Relaxed surfaces of NaSb2Co8Fe6 (P4/mmm)

Miller indices refer to the conventional cell with roughly a = 4.0 Å, c = 15.2 Å. A slab's termination, or an adsorbate's site, needn't be the most stable one. Unless it was free, the lattice is the bulk crystal's, which may come from another functional.

A (101) slab (24 Co, 18 Fe, 3 Na and 6 Sb atoms, net moment 94 μB), relaxed in r2SCAN with the first 19 atoms held:
51
Lattice="4.0125 0 0 0 15.5422 0 0 0 27.0828" pbc="T T F"
Fe 0 8.975 11.579
Co 0 1.666 11.702
Co 2.006 10.251 11.92
Fe 2.006 2.952 12.046
Co 0 4.346 12.419
Fe 2.006 5.699 12.78
Na 0 13.47 12.78
Co 0 7.053 13.142
Fe 2.006 8.447 13.514
Co 2.006 1.148 13.641
Co 0 9.733 13.858
Fe 0 2.423 13.981
Sb 2.006 11.289 14.274
Co 2.006 3.828 14.357
Fe 0 5.181 14.718
Co 2.006 6.535 15.08
Sb 2.006 14.616 15.163
Fe 0 7.939 15.456
Co 0 0.63 15.579
Sb 2.006 1.676 7.014
Co 0 2.843 7.908
Fe 2.006 4.126 8.207
Co 0 5.411 8.649
Na 0 15.176 8.76
Fe 2.006 6.767 8.914
Co 0 8.081 9.351
Fe 2.006 9.438 9.639
Co 2.006 2.194 9.684
Sb 2.006 12.201 9.981
Fe 0 3.486 10.123
Co 0 10.702 10.085
Co 2.006 4.88 10.496
Fe 0 6.235 10.848
Co 2.006 7.578 11.214
Sb 2.006 0.137 11.268
Co 2.006 9.229 15.83
Fe 2.006 1.937 15.91
Co 0 3.315 16.27
Fe 2.006 4.655 16.635
Na 0 12.171 16.654
Co 0 5.995 16.997
Fe 2.006 7.38 17.367
Co 2.006 0.23 17.483
Fe 0 1.524 17.829
Co 0 8.617 17.855
Co 2.006 2.831 18.146
Sb 2.006 10.218 18.269
Fe 0 4.135 18.589
Co 2.006 5.466 18.845
Fe 0 6.691 19.293
Co 2.006 7.998 19.59

A (102) slab (24 Co, 18 Fe, 3 Na and 6 Sb atoms, net moment 94.5 μB), relaxed in r2SCAN with the first 25 atoms held:
51
Lattice="4.0125 0 0 0 17.0253 0 0 0 28.3622" pbc="T T F"
Co 0 0.102 11.708
Fe 0 4.73 11.907
Na 0 13.243 11.907
Co 0 9.358 12.105
Fe 2.006 1.276 12.336
Co 2.006 5.966 12.567
Sb 2.006 10.779 12.865
Co 0 2.549 13.016
Fe 0 7.248 13.252
Co 2.006 16.182 13.478
Fe 2.006 3.784 13.676
Co 2.006 8.412 13.875
Fe 0 0.321 14.1
Co 0 5.02 14.337
Sb 2.006 13.815 14.488
Co 2.006 1.603 14.785
Fe 2.006 6.293 15.017
Co 0 15.236 15.247
Fe 0 2.839 15.446
Na 0 11.351 15.446
Co 0 7.466 15.644
Fe 2.006 16.41 15.874
Co 2.006 4.074 16.106
Sb 2.006 8.887 16.403
Co 0 0.657 16.555
Sb 2.006 1.324 7.073
Co 0 2.202 8.254
Na 0 16.224 8.48
Fe 2.006 3.338 8.876
Co 0 4.475 9.591
Co 2.006 1.102 9.847
Fe 2.006 5.727 10.157
Fe 0 2.243 10.574
Co 0 6.907 10.879
Sb 2.006 15.717 10.916
Co 2.006 3.51 11.266
Fe 2.006 8.165 11.487
Fe 0 5.359 16.807
Co 2.006 14.384 17.007
Fe 2.006 1.879 17.195
Co 2.006 6.532 17.439
Fe 0 15.582 17.645
Co 0 3.107 17.851
Co 2.006 16.784 18.26
Fe 2.006 4.362 18.524
Fe 0 0.938 18.989
Co 0 5.453 19.29
Co 2.006 2.176 19.529
Sb 2.006 6.937 19.963
Fe 0 3.263 20.257
Co 2.006 4.483 20.826

A (103) slab (32 Co, 24 Fe, 4 Na and 8 Sb atoms, net moment 124.7 μB), relaxed in r2SCAN with the first 44 atoms held:
68
Lattice="4.0125 0 0 0 19.2447 0 0 0 32.0079" pbc="T T F"
Co 2.006 2.255 11.718
Co 0 5.696 11.906
Fe 2.006 19.119 12.381
Fe 0 3.348 12.595
Fe 2.006 6.822 12.808
Co 2.006 16.826 13.114
Co 0 1 13.284
Co 2.006 4.441 13.471
Co 0 7.86 13.641
Sb 2.006 14.313 13.671
Fe 0 17.855 13.939
Fe 2.006 2.093 14.16
Na 0 11.715 14.16
Fe 0 5.575 14.38
Sb 2.006 9.117 14.648
Co 0 15.571 14.679
Co 2.006 18.99 14.849
Co 0 3.186 15.036
Co 2.006 6.605 15.206
Fe 2.006 16.609 15.512
Fe 0 0.838 15.725
Fe 2.006 4.312 15.939
Co 2.006 14.316 16.245
Co 0 17.735 16.414
Co 2.006 1.931 16.602
Co 0 5.35 16.771
Sb 2.006 11.804 16.802
Fe 0 15.346 17.07
Na 0 9.206 17.291
Fe 2.006 18.828 17.291
Fe 0 3.066 17.511
Sb 2.006 6.608 17.779
Co 0 13.061 17.81
Co 2.006 16.48 17.98
Co 0 0.676 18.167
Co 2.006 4.095 18.337
Fe 2.006 14.099 18.642
Fe 0 17.573 18.856
Fe 2.006 1.802 19.069
Co 2.006 11.806 19.375
Co 0 15.225 19.545
Co 2.006 18.666 19.732
Co 0 2.841 19.902
Fe 0 12.836 20.201
Sb 2.006 0.944 7.199
Na 0 17.853 8.157
Co 0 1.577 8.525
Fe 2.006 2.572 9.345
Co 2.006 0.208 9.88
Co 0 3.533 10.271
Sb 2.006 16.935 10.428
Fe 0 1.161 10.814
Fe 2.006 4.642 11.056
Na 0 14.865 11.448
Co 0 18.103 11.546
Fe 2.006 16.289 20.398
Fe 0 0.55 20.663
Sb 2.006 4.072 20.905
Co 2.006 13.971 21.029
Co 0 17.38 21.265
Co 2.006 1.571 21.491
Fe 0 15.018 21.962
Fe 2.006 18.479 22.166
Co 2.006 16.137 22.735
Co 0 0.173 23.108
Fe 0 17.082 23.648
Sb 2.006 1.492 24.048
Co 2.006 18.163 24.447

A (100) slab (24 Co, 18 Fe, 3 Na and 6 Sb atoms, net moment 94 μB), relaxed in r2SCAN with the first 17 atoms held:
51
Lattice="4.0125 0 0 0 15.0153 0 0 0 24.8512" pbc="T T F"
Na 0 0 11.422
Co 2.006 3.333 11.422
Fe 0 4.653 11.422
Co 2.006 6.107 11.422
Fe 0 7.508 11.422
Co 2.006 8.909 11.422
Fe 0 10.363 11.422
Co 2.006 11.683 11.422
Sb 2.006 1.722 13.429
Co 0 3.333 13.429
Fe 2.006 4.664 13.429
Co 0 6.107 13.429
Fe 2.006 7.508 13.429
Co 0 8.909 13.429
Fe 2.006 10.352 13.429
Co 0 11.683 13.429
Sb 2.006 13.294 13.429
Fe 0 4.812 7.411
Fe 0 7.508 7.414
Fe 0 10.203 7.411
Co 2.006 3.456 7.474
Co 2.006 6.147 7.495
Co 2.006 8.868 7.495
Co 2.006 11.56 7.474
Na 0 0 7.606
Co 0 3.366 9.293
Co 0 11.65 9.293
Sb 2.006 1.72 9.397
Fe 2.006 4.696 9.424
Co 0 6.118 9.429
Fe 2.006 7.508 9.427
Co 0 8.897 9.429
Fe 2.006 10.319 9.424
Sb 2.006 13.295 9.397
Fe 0 4.675 15.412
Co 2.006 6.111 15.424
Fe 0 7.508 15.433
Co 2.006 8.905 15.424
Fe 0 10.34 15.412
Co 2.006 3.312 15.485
Co 2.006 11.703 15.485
Na 0 0 15.885
Co 0 3.423 17.334
Co 0 6.123 17.347
Co 0 8.892 17.347
Co 0 11.592 17.334
Fe 2.006 4.753 17.431
Fe 2.006 7.508 17.439
Fe 2.006 10.263 17.431
Sb 2.006 2.034 17.858
Sb 2.006 12.982 17.858

A (111) slab (32 Co, 24 Fe, 4 Na and 8 Sb atoms, net moment 128 μB), relaxed in r2SCAN with the first 26 atoms held:
68
Lattice="5.6745 0 0 2.8373 15.281 0 0 0 26.7469" pbc="T T F"
Fe 2.837 6.85 11.592
Fe 5.675 6.85 11.592
Fe 5.675 9.645 12.12
Fe 2.837 9.656 12.122
Co 1.419 2.485 12.211
Co 4.256 2.485 12.211
Co 1.419 5.21 12.726
Co 4.256 5.21 12.726
Sb 5.675 12.536 12.666
Na 2.837 14.227 12.986
Co 4.256 7.964 13.246
Co 7.093 7.964 13.246
Sb 2.837 0.638 13.305
Fe 5.675 3.518 13.85
Co 4.256 10.689 13.761
Co 7.093 10.689 13.761
Fe 2.837 3.529 13.852
Fe 2.837 6.324 14.38
Fe 5.675 6.324 14.38
Fe 2.837 9.118 14.908
Fe 5.675 9.129 14.91
Co 1.419 1.958 14.999
Co 4.256 1.958 14.999
Co 1.419 4.683 15.514
Co 4.256 4.683 15.514
Sb 2.837 12.009 15.454
Na 5.675 0.955 7.349
Sb 2.837 2.306 7.311
Fe 2.837 4.703 8.314
Fe 5.675 4.644 8.408
Fe 2.837 7.313 8.813
Fe 5.675 7.45 8.844
Fe 2.837 10.13 9.35
Co 1.438 3.053 9.369
Co 4.236 3.053 9.369
Fe 5.675 10.055 9.411
Sb 2.837 12.762 9.4
Co 1.414 5.753 9.944
Co 4.26 5.753 9.944
Na 5.675 14.719 10.035
Sb 5.675 1.189 10.492
Co 4.248 8.488 10.456
Co 7.101 8.488 10.456
Co 4.249 11.215 10.922
Co 7.101 11.215 10.922
Fe 2.837 4.058 11.078
Fe 5.675 4.052 11.086
Co 1.408 7.419 15.987
Co 4.266 7.419 15.987
Na 5.675 13.659 16.057
Sb 5.675 0.18 16.318
Fe 2.837 3.097 16.596
Co 4.254 10.171 16.573
Co 7.095 10.171 16.573
Fe 5.675 3.039 16.652
Fe 2.837 5.773 17.233
Fe 5.675 5.774 17.224
Fe 2.837 8.493 17.599
Fe 5.675 8.533 17.686
Co 1.57 1.67 17.842
Co 4.105 1.67 17.842
Co 1.387 4.108 18.235
Co 4.287 4.108 18.235
Sb 5.675 11.274 18.466
Co 1.389 6.951 18.759
Co 4.286 6.951 18.759
Co 4.096 9.352 19.294
Co 7.253 9.352 19.294

A (112) slab (32 Co, 24 Fe, 4 Na and 8 Sb atoms, net moment 127.8 μB), relaxed in r2SCAN with the first 30 atoms held:
68
Lattice="5.6745 0 0 0 16.0518 0 0 0 27.6305" pbc="T T F"
Sb 0 11.432 11.501
Co 1.419 0.61 11.961
Co 4.256 0.61 11.961
Fe 0 5.017 12.11
Fe 2.837 5.017 12.11
Na 2.837 13.043 12.11
Co 1.419 9.424 12.258
Co 4.256 9.424 12.258
Sb 0 14.653 12.718
Co 1.419 3.205 12.941
Co 4.256 3.205 12.941
Fe 0 7.687 13.119
Fe 2.837 7.677 13.115
Fe 2.837 1.343 13.754
Fe 0 1.354 13.758
Co 1.419 5.826 13.932
Co 4.256 5.826 13.932
Sb 2.837 10.429 14.155
Co 1.419 15.659 14.615
Co 4.256 15.659 14.615
Fe 0 4.014 14.764
Fe 2.837 4.014 14.764
Na 0 12.04 14.764
Co 1.419 8.421 14.912
Co 4.256 8.421 14.912
Sb 2.837 13.65 15.372
Co 1.419 2.202 15.595
Co 4.256 2.202 15.595
Fe 0 6.674 15.769
Fe 2.837 6.684 15.773
Sb 0 1.383 7.149
Fe 0 3.561 8.493
Fe 2.837 3.452 8.569
Co 1.425 1.73 9.25
Co 4.25 1.73 9.25
Na 0 14.825 9.358
Fe 0 5.976 9.461
Fe 2.837 6.135 9.521
Sb 2.837 15.75 9.994
Co 1.426 4.251 10.301
Co 4.248 4.251 10.301
Fe 2.837 8.567 10.519
Fe 0 8.728 10.531
Fe 0 2.368 11.108
Fe 2.837 2.364 11.138
Co 1.403 6.857 11.276
Co 4.272 6.857 11.276
Fe 0 0.442 16.379
Fe 2.837 0.389 16.414
Co 1.429 4.802 16.538
Co 4.245 4.802 16.538
Sb 0 9.403 16.842
Co 1.303 14.828 17.242
Co 4.371 14.828 17.242
Na 2.837 10.477 17.423
Fe 0 2.956 17.482
Fe 2.837 2.953 17.472
Co 1.416 7.39 17.605
Co 4.258 7.39 17.605
Co 1.439 1.116 18.156
Co 4.236 1.116 18.156
Fe 0 5.563 18.316
Fe 2.837 5.588 18.408
Co 1.453 3.836 19.191
Co 4.222 3.836 19.191
Sb 2.837 8.13 19.681
Co 1.259 6.094 20.138
Co 4.415 6.094 20.138

A (110) slab (32 Co, 24 Fe, 4 Na and 8 Sb atoms, net moment 127.8 μB), relaxed in r2SCAN with the first 34 atoms held:
68
Lattice="5.6745 0 0 0 15.0153 0 0 0 24.7504" pbc="T T F"
Na 2.837 0 10.247
Sb 0 1.722 10.247
Fe 0 4.664 10.247
Fe 2.837 4.653 10.247
Fe 0 7.508 10.247
Fe 2.837 7.508 10.247
Fe 0 10.352 10.247
Fe 2.837 10.363 10.247
Sb 0 13.294 10.247
Co 1.419 3.333 11.666
Co 4.256 3.333 11.666
Co 1.419 6.107 11.666
Co 4.256 6.107 11.666
Co 1.419 8.909 11.666
Co 4.256 8.909 11.666
Co 1.419 11.683 11.666
Co 4.256 11.683 11.666
Na 0 0 13.085
Sb 2.837 1.722 13.085
Fe 0 4.653 13.085
Fe 2.837 4.664 13.085
Fe 0 7.508 13.085
Fe 2.837 7.508 13.085
Fe 0 10.363 13.085
Fe 2.837 10.352 13.085
Sb 2.837 13.294 13.085
Co 1.419 3.333 14.503
Co 4.256 3.333 14.503
Co 1.419 6.107 14.503
Co 4.256 6.107 14.503
Co 1.419 8.909 14.503
Co 4.256 8.909 14.503
Co 1.419 11.683 14.503
Co 4.256 11.683 14.503
Sb 2.837 2.1 7.059
Sb 2.837 12.915 7.059
Na 0 0 7.344
Fe 2.837 4.69 7.428
Fe 0 7.508 7.426
Fe 2.837 10.325 7.428
Fe 0 4.766 7.51
Fe 2.837 7.508 7.466
Fe 0 10.249 7.51
Co 1.401 3.346 8.78
Co 4.274 3.346 8.78
Co 1.427 6.114 8.822
Co 4.248 6.114 8.822
Co 1.427 8.902 8.822
Co 4.248 8.902 8.822
Co 1.401 11.669 8.78
Co 4.274 11.669 8.78
Fe 0 4.705 15.931
Fe 2.837 4.753 15.863
Fe 0 10.31 15.931
Fe 2.837 10.262 15.863
Na 2.837 0 16
Fe 0 7.508 15.987
Fe 2.837 7.508 16.001
Sb 0 1.854 16.166
Sb 0 13.161 16.166
Co 1.386 6.057 17.288
Co 4.288 6.057 17.288
Co 1.386 8.958 17.288
Co 4.288 8.958 17.288
Co 1.567 3.603 17.37
Co 4.108 3.603 17.37
Co 1.567 11.412 17.37
Co 4.108 11.412 17.37

A (113) slab (40 Co, 30 Fe, 5 Na and 10 Sb atoms, net moment 158.3 μB), relaxed in r2SCAN with the first 44 atoms held:
85
Lattice="5.6745 0 0 2.8373 17.2601 0 0 0 29.3939" pbc="T T F"
Fe 5.675 1.249 11.763
Fe 2.837 1.259 11.769
Na 5.675 13.062 11.937
Fe 2.837 7.616 12.111
Fe 5.675 7.606 12.105
Co 4.256 16.661 12.347
Co 7.093 16.661 12.347
Co 1.419 5.651 12.628
Co 4.256 5.651 12.628
Sb 2.837 14.56 12.786
Fe 2.837 3.733 13.171
Fe 5.675 3.733 13.171
Sb 5.675 10.166 13.556
Co 1.419 1.814 13.714
Co 4.256 1.814 13.714
Co 1.419 8.064 13.996
Co 4.256 8.064 13.996
Fe 2.837 17.12 14.237
Fe 5.675 17.11 14.232
Na 2.837 11.663 14.405
Fe 2.837 6.207 14.574
Fe 5.675 6.216 14.579
Co 4.256 15.262 14.815
Co 7.093 15.262 14.815
Co 1.419 4.252 15.096
Co 4.256 4.252 15.096
Sb 5.675 13.161 15.254
Fe 2.837 2.334 15.639
Fe 5.675 2.334 15.639
Sb 2.837 8.766 16.025
Co 1.419 0.415 16.183
Co 4.256 0.415 16.183
Co 1.419 6.665 16.464
Co 4.256 6.665 16.464
Fe 2.837 15.711 16.7
Fe 5.675 15.72 16.705
Na 5.675 10.264 16.874
Fe 2.837 4.817 17.047
Fe 5.675 4.808 17.042
Co 4.256 13.863 17.283
Co 7.093 13.863 17.283
Co 1.419 2.853 17.565
Co 4.256 2.853 17.565
Sb 2.837 11.762 17.723
Co 1.585 2.561 7.531
Co 4.089 2.561 7.531
Sb 5.675 0.497 7.642
Co 1.379 4.625 8.832
Co 4.296 4.625 8.832
Fe 5.675 2.774 9.33
Fe 2.837 2.777 9.425
Na 2.837 14.988 9.552
Co 1.418 0.85 9.822
Co 4.257 0.85 9.822
Co 1.438 7.147 10.282
Co 4.237 7.147 10.282
Sb 5.675 16.013 10.296
Fe 2.837 5.219 10.665
Fe 5.675 5.24 10.669
Sb 2.837 11.533 10.949
Co 1.407 3.236 11.296
Co 4.268 3.236 11.296
Co 4.203 9.433 11.468
Co 7.146 9.433 11.468
Fe 2.837 0.92 18.076
Fe 5.675 0.925 18.072
Sb 5.675 7.328 18.531
Co 4.24 16.237 18.641
Co 7.109 16.237 18.641
Co 1.42 5.233 18.969
Co 4.254 5.233 18.969
Fe 2.837 14.27 19.096
Fe 5.675 14.425 19.119
Na 2.837 8.417 19.212
Fe 2.837 3.364 19.505
Fe 5.675 3.369 19.51
Co 1.414 1.368 19.997
Co 4.26 1.368 19.997
Fe 5.675 16.682 20.492
Fe 2.837 16.785 20.566
Sb 2.837 5.751 21.095
Co 1.398 3.633 21.429
Co 4.276 3.633 21.429
Fe 5.675 1.787 21.878
Fe 2.837 1.855 21.853

A (112) slab (32 Co, 24 Fe, 4 Na and 8 Sb atoms, net moment 127 μB), relaxed in r2SCAN with the first 26 atoms held:
68
Lattice="5.6745 0 0 0 16.0518 0 0 0 24.8007" pbc="T T F"
Sb 2.837 12.435 10.465
Co 1.419 1.613 10.924
Co 4.256 1.613 10.924
Fe 0 6.02 11.073
Fe 2.837 6.02 11.073
Na 0 14.046 11.073
Co 1.419 10.427 11.222
Co 4.256 10.427 11.222
Sb 2.837 15.656 11.682
Co 1.419 4.208 11.905
Co 4.256 4.208 11.905
Fe 0 8.68 12.079
Fe 2.837 8.69 12.083
Fe 0 2.346 12.718
Fe 2.837 2.357 12.722
Co 1.419 6.829 12.896
Co 4.256 6.829 12.896
Sb 0 11.432 13.119
Co 1.419 0.61 13.579
Co 4.256 0.61 13.579
Fe 0 5.017 13.727
Fe 2.837 5.017 13.727
Na 2.837 13.043 13.727
Co 1.419 9.424 13.876
Co 4.256 9.424 13.876
Sb 0 14.653 14.336
Fe 0 4.435 7.499
Fe 2.837 4.459 7.483
Co 1.42 8.931 7.711
Co 4.254 8.931 7.711
Sb 0 13.282 7.749
Co 1.431 2.756 8.23
Co 4.244 2.756 8.23
Na 2.837 15.044 8.278
Fe 0 7.09 8.385
Fe 2.837 7.109 8.388
Co 1.336 11.323 8.583
Co 4.339 11.323 8.583
Sb 0 0.688 8.901
Co 1.421 5.256 9.242
Co 4.253 5.256 9.242
Fe 0 9.63 9.473
Fe 2.837 9.66 9.452
Fe 0 3.38 10.08
Fe 2.837 3.369 10.072
Co 1.425 7.815 10.256
Co 4.249 7.815 10.256
Co 1.412 3.222 14.545
Co 4.262 3.222 14.545
Fe 0 7.668 14.728
Fe 2.837 7.657 14.72
Fe 0 1.376 15.349
Fe 2.837 1.407 15.327
Co 1.416 5.781 15.559
Co 4.259 5.781 15.559
Sb 2.837 10.349 15.9
Co 1.501 15.766 16.218
Co 4.173 15.766 16.218
Fe 0 3.928 16.413
Fe 2.837 3.946 16.416
Na 0 12.045 16.523
Co 1.406 8.281 16.571
Co 4.268 8.281 16.571
Co 1.417 2.106 17.089
Co 4.258 2.106 17.089
Sb 2.837 13.806 17.052
Fe 0 6.578 17.318
Fe 2.837 6.602 17.301
